Relaxed point defects in MgCd2Se2S (Cmc21)

Each is one defect in a periodic cell, named by the atoms that it adds and removes. Nearby atoms may have rearranged, and its site needn't be the most stable one. Unless it was free, the lattice is the bulk crystal's, which may come from another functional.

One interstitial Cl atom (Cd24ClMg12S12Se24, net moment 1 μB), relaxed in r2SCAN+rVV10 with the lattice free:
73
Lattice="-12.6865 -0.0314 0.0208 -0.0226 0.0698 13.7662 -18.9686 10.8097 -20.5623" pbc="T T T"
Cd -23.319 9.528 -17.429
Mg -18.895 9.706 -17.418
Cd -27.372 9.516 -17.206
S -18.77 9.755 -15.014
Se -23.353 9.546 -14.763
Cd -20.933 8.537 -14.555
Se -27.35 9.553 -14.563
Cd -16.933 8.426 -13.885
Mg -25.308 8.27 -13.705
Cl -20.71 9.994 -12.381
S -25.374 8.306 -11.247
Se -17.077 8.488 -11.228
Cd -16.989 5.966 -10.428
Cd -27.471 9.555 -10.446
Cd -21.077 5.526 -10.315
Mg -12.677 6.1 -10.276
Mg -19.117 9.815 -10.302
Se -21.198 8.147 -10.229
Cd -23.459 9.607 -10.201
Se -16.982 5.942 -7.779
S -12.677 6.088 -7.831
Se -27.381 9.596 -7.784
S -18.969 9.795 -7.804
Se -21.087 5.851 -7.648
Se -23.382 9.645 -7.546
Cd -21.036 8.48 -7.068
Cd -14.72 4.808 -6.992
Cd -16.938 8.482 -7.039
Cd -10.698 4.751 -6.939
Mg -18.974 4.638 -6.822
Mg -25.414 8.282 -6.8
S -18.975 4.685 -4.374
S -25.399 8.305 -4.365
Se -16.885 8.448 -4.395
Se -21.027 8.484 -4.356
Se -14.693 4.84 -4.336
Se -10.599 4.927 -4.296
Cd -14.665 2.31 -3.576
Cd -10.47 2.434 -3.466
Cd -21.001 5.964 -3.538
Cd -16.939 5.956 -3.525
Mg -6.295 2.477 -3.416
Mg -12.678 6.113 -3.384
S -6.357 2.514 -0.969
Se -14.727 2.364 -0.915
Se -16.964 5.97 -0.871
S -12.68 6.132 -0.933
Se -10.568 2.398 -0.834
Se -21.043 6.007 -0.848
Mg -12.657 1.135 -0.054
Cd -8.349 1.197 -0.068
Cd -4.291 1.321 -0.097
Cd -14.704 4.856 -0.058
Cd -10.627 4.913 -0.071
Mg -19.006 4.714 0.034
S -12.704 1.15 2.382
Se -4.263 1.279 2.543
S -18.993 4.658 2.487
Se -8.379 1.234 2.585
Se -10.722 4.799 2.578
Se -14.742 4.893 2.591
Cd -10.679 2.275 3.407
Cd -14.698 2.361 3.396
Mg -6.309 2.463 3.488
S -6.344 2.506 5.932
Se -14.727 2.338 6.04
Se -10.763 2.306 6.051
Cd -4.295 1.202 6.776
Cd -8.434 1.292 6.753
Mg -12.807 0.903 7.044
Se -8.337 1.285 9.409
Se -4.295 1.266 9.449
S -12.514 1.291 9.482
